Relaxed structures: P63/mmc K3P(10-10) on Fd-3m Si(111)

2 cells of K3P(10-10) on 9 of Si(111), with [1-21-3] along [10-1]; the film is strained by +2.1% and +0.1% in the plane and −0.9% along its normal. The learned potential PET-MAD placed the film on the substrate, for up to three pairs of terminations. DFT then relaxed up to 6 Å on each side of the interface, with the rest of the substrate held and the rest of the film rigid, and the same atoms of each slab alone.

The interface (9 H, 60 K, 20 P and 144 Si atoms), relaxed in r2SCAN+rVV10:
233
Lattice="11.5209 0 0 -5.7604 9.9774 0 0 0 64" pbc="T T F"
H 0.012 0.006 7.15
H 3.852 0.006 7.15
H 7.692 0.006 7.15
H -1.909 3.332 7.15
H 1.932 3.332 7.15
H 5.772 3.332 7.15
H -3.829 6.657 7.15
H 0.012 6.657 7.15
H 3.852 6.657 7.15
Si 0.009 0.004 8.644
Si 3.849 0.004 8.644
Si 7.689 0.004 8.644
Si -1.911 3.33 8.644
Si 1.929 3.33 8.644
Si 5.769 3.33 8.644
Si -3.832 6.656 8.644
Si 0.009 6.656 8.644
Si 3.849 6.656 8.644
Si 1.928 1.111 9.4
Si 5.768 1.111 9.4
Si 9.608 1.111 9.4
Si 0.008 4.437 9.4
Si 3.848 4.437 9.4
Si 7.688 4.437 9.4
Si -1.912 7.763 9.4
Si 1.928 7.763 9.4
Si 5.768 7.763 9.4
Si 1.929 1.112 11.749
Si 5.77 1.112 11.749
Si 9.61 1.112 11.749
Si 0.009 4.438 11.749
Si 3.85 4.438 11.749
Si 7.69 4.438 11.749
Si -1.911 7.764 11.749
Si 1.929 7.764 11.749
Si 5.77 7.764 11.749
Si 0.01 2.22 12.529
Si 3.85 2.22 12.529
Si 7.69 2.22 12.529
Si -1.91 5.546 12.529
Si 1.93 5.546 12.529
Si 5.77 5.546 12.529
Si -3.831 8.872 12.529
Si 0.01 8.872 12.529
Si 3.85 8.872 12.529
Si 0 2.217 14.875
Si 3.84 2.217 14.875
Si 7.681 2.217 14.875
Si -1.92 5.543 14.875
Si 1.92 5.543 14.875
Si 5.76 5.543 14.875
Si -3.84 8.869 14.875
Si 0 8.869 14.875
Si 3.84 8.869 14.875
Si 0 0 15.659
Si 3.84 0 15.659
Si 7.681 0 15.659
Si -1.92 3.326 15.659
Si 1.92 3.326 15.659
Si 5.76 3.326 15.659
Si -3.84 6.652 15.659
Si 0 6.652 15.659
Si 3.84 6.652 15.659
Si 0 0 18.011
Si 3.84 0 18.011
Si 7.681 0 18.011
Si -1.92 3.326 18.011
Si 1.92 3.326 18.011
Si 5.76 3.326 18.011
Si -3.84 6.652 18.011
Si 0 6.652 18.011
Si 3.84 6.652 18.011
Si 1.92 1.109 18.795
Si 5.76 1.109 18.795
Si 9.601 1.109 18.795
Si 0 4.434 18.795
Si 3.84 4.434 18.795
Si 7.681 4.434 18.795
Si -1.92 7.76 18.795
Si 1.92 7.76 18.795
Si 5.76 7.76 18.795
Si 1.92 1.109 21.147
Si 5.76 1.109 21.147
Si 9.601 1.109 21.147
Si 0 4.434 21.147
Si 3.84 4.434 21.147
Si 7.681 4.434 21.147
Si -1.92 7.76 21.147
Si 1.92 7.76 21.147
Si 5.76 7.76 21.147
Si 0 2.217 21.93
Si 3.84 2.217 21.93
Si 7.681 2.217 21.93
Si -1.92 5.543 21.93
Si 1.92 5.543 21.93
Si 5.76 5.543 21.93
Si -3.84 8.869 21.93
Si 0 8.869 21.93
Si 3.84 8.869 21.93
Si 0 2.217 24.282
Si 3.84 2.217 24.282
Si 7.681 2.217 24.282
Si -1.92 5.543 24.282
Si 1.92 5.543 24.282
Si 5.76 5.543 24.282
Si -3.84 8.869 24.282
Si 0 8.869 24.282
Si 3.84 8.869 24.282
Si 0 0 25.066
Si 3.84 0 25.066
Si 7.681 0 25.066
Si -1.92 3.326 25.066
Si 1.92 3.326 25.066
Si 5.76 3.326 25.066
Si -3.84 6.652 25.066
Si 0 6.652 25.066
Si 3.84 6.652 25.066
Si -0.002 0.002 27.419
Si -1.904 3.328 27.422
Si 1.918 3.344 27.405
Si 5.772 3.332 27.417
Si -3.824 6.673 27.429
Si -0.007 6.652 27.423
Si 3.795 6.69 27.447
Si -1.904 9.97 27.41
Si 1.917 9.924 27.454
Si 1.94 1.122 28.14
Si 5.764 1.109 28.191
Si 9.591 1.1 28.172
Si 0.01 4.444 28.211
Si 7.696 4.447 28.162
Si 3.841 4.452 28.153
Si -1.9 7.774 28.233
Si 5.75 7.765 28.177
Si 1.861 7.729 28.376
Si 1.865 1.05 30.508
Si 9.615 1.124 30.542
Si 3.852 4.528 30.511
Si 7.717 4.457 30.508
Si 5.796 7.779 30.546
Si 5.848 1.073 30.573
Si -0.003 4.426 30.561
Si -1.91 7.771 30.593
Si 3.846 2.223 30.745
Si 1.784 7.677 30.849
Si 3.796 8.843 31.118
Si 0.021 2.225 31.328
Si 7.722 2.267 31.309
Si -1.92 5.546 31.337
Si 5.812 5.562 31.277
Si -3.808 8.861 31.39
Si 1.922 5.334 31.614
Si -0.15 8.966 31.676
K 5.563 3.32 33.544
K 5.704 9.931 33.54
K 2.61 1.425 33.745
K -1.693 3.373 33.831
P 2.083 4.644 33.76
K 4.219 6.828 33.771
K 8.15 0.34 33.858
K -3.799 6.661 33.875
P -0.562 9.431 33.873
K -0.429 6.368 34.017
P 7.601 4.118 36.025
K 1.702 7.611 36.072
P 4.561 9.069 36.15
K 5.58 1.524 36.408
K 1.927 4.032 37.011
K -1.875 8.592 37.082
K 9.487 1.887 37.388
K 5.919 6.47 37.361
P 3.416 1.729 38.932
P 0.536 6.718 38.932
K 0.564 0.09 38.98
K 6.271 3.364 38.977
K -2.316 5.079 38.98
K 3.391 8.353 38.977
K 6.322 0.093 40.584
P 9.178 1.731 40.63
K 0.509 3.359 40.583
K 3.441 5.082 40.584
P 6.298 6.72 40.63
K -2.371 8.347 40.583
K 3.409 1.722 42.181
K 7.728 4.219 42.225
K 0.528 6.71 42.181
K 4.848 9.207 42.225
K 7.711 0.87 43.821
K -0.876 2.584 43.824
P 1.976 4.223 43.775
K 4.831 5.859 43.821
K -3.756 7.573 43.824
P -0.904 9.212 43.775
K 1.949 0.864 45.427
K 4.881 2.588 45.428
K -0.931 5.853 45.427
K 2.001 7.577 45.428
P 7.738 4.226 45.473
P 4.858 9.214 45.473
K 1.968 4.216 47.025
K -0.912 9.205 47.025
K 9.168 1.724 47.069
K 6.288 6.713 47.069
P 3.416 1.729 48.619
P 0.536 6.718 48.619
K 0.564 0.09 48.667
K 6.271 3.364 48.665
K -2.316 5.079 48.667
K 3.391 8.353 48.665
K 6.322 0.093 50.271
P 9.178 1.731 50.317
K 0.509 3.359 50.271
K 3.441 5.082 50.271
P 6.298 6.72 50.317
K -2.371 8.347 50.271
K 7.732 4.221 51.834
K 4.852 9.21 51.834
K 3.408 1.722 51.934
K 0.528 6.71 51.934
K 7.701 0.879 53.474
K -0.875 2.588 53.476
K 4.821 5.867 53.474
K -3.755 7.577 53.476
P 1.975 4.22 53.58
P -0.905 9.209 53.58
P 7.728 4.236 55.032
P 4.848 9.225 55.032
K 1.889 0.844 55.21
K 4.936 2.623 55.213
K -0.991 5.832 55.21
K 2.056 7.612 55.213
K 9.182 1.741 56.781
K 6.302 6.73 56.781

The strained slab of P63/mmc K3P(10-10) alone (60 K and 20 P atoms), relaxed in r2SCAN+rVV10:
80
Lattice="11.5209 0 0 -5.7604 9.9774 0 0 0 38.4" pbc="T T F"
K 3.312 1.744 7.048
K 0.457 6.74 7.052
K 7.564 0.843 8.575
K -0.908 2.627 8.607
K 4.662 5.847 8.6
K -3.781 7.622 8.595
P 1.876 4.243 8.783
P -0.996 9.238 8.782
P 7.658 4.234 10.244
P 4.771 9.223 10.243
K 4.815 2.596 10.34
K -1.019 5.875 10.343
K 1.854 0.89 10.359
K 1.921 7.604 10.365
K 9.083 1.732 11.877
K 6.207 6.724 11.868
K 1.886 4.233 11.979
K -1.01 9.211 11.983
P 3.332 1.74 13.502
K 6.187 3.376 13.548
P 0.452 6.729 13.502
K 3.307 8.364 13.548
K 0.48 0.101 13.55
K -2.4 5.09 13.55
K 6.238 0.105 15.154
P 9.095 1.743 15.2
K 0.426 3.37 15.154
K 3.358 5.093 15.154
P 6.214 6.731 15.2
K -2.455 8.359 15.154
K 3.325 1.733 16.752
K 7.644 4.23 16.796
K 0.445 6.722 16.752
K 4.764 9.219 16.796
P 1.892 4.235 18.346
P -0.988 9.223 18.346
K 7.627 0.881 18.392
K -0.96 2.596 18.394
K 4.747 5.87 18.392
K -3.84 7.584 18.394
K 1.866 0.876 19.998
K 4.798 2.599 19.998
P 7.654 4.237 20.044
K -1.014 5.864 19.998
K 1.918 7.588 19.998
P 4.774 9.226 20.044
K 9.084 1.736 21.64
K 1.885 4.228 21.595
K 6.204 6.724 21.64
K -0.995 9.216 21.595
K 0.48 0.101 23.238
P 3.332 1.74 23.19
K 6.187 3.376 23.236
K -2.4 5.09 23.238
P 0.452 6.729 23.19
K 3.307 8.364 23.236
K 6.238 0.105 24.842
K 0.426 3.37 24.842
K 3.358 5.093 24.842
K -2.455 8.359 24.842
P 9.095 1.743 24.888
P 6.214 6.731 24.888
K 7.648 4.233 26.405
K 4.768 9.221 26.405
K 3.324 1.733 26.505
K 0.444 6.722 26.505
K 7.617 0.89 28.044
K -0.958 2.599 28.047
K 4.737 5.879 28.044
K -3.838 7.588 28.047
P 1.891 4.232 28.151
P -0.989 9.22 28.151
P 7.645 4.248 29.602
P 4.764 9.236 29.602
K 1.806 0.855 29.781
K 4.852 2.635 29.784
K -1.075 5.844 29.781
K 1.972 7.623 29.784
K 9.098 1.753 31.352
K 6.218 6.741 31.352
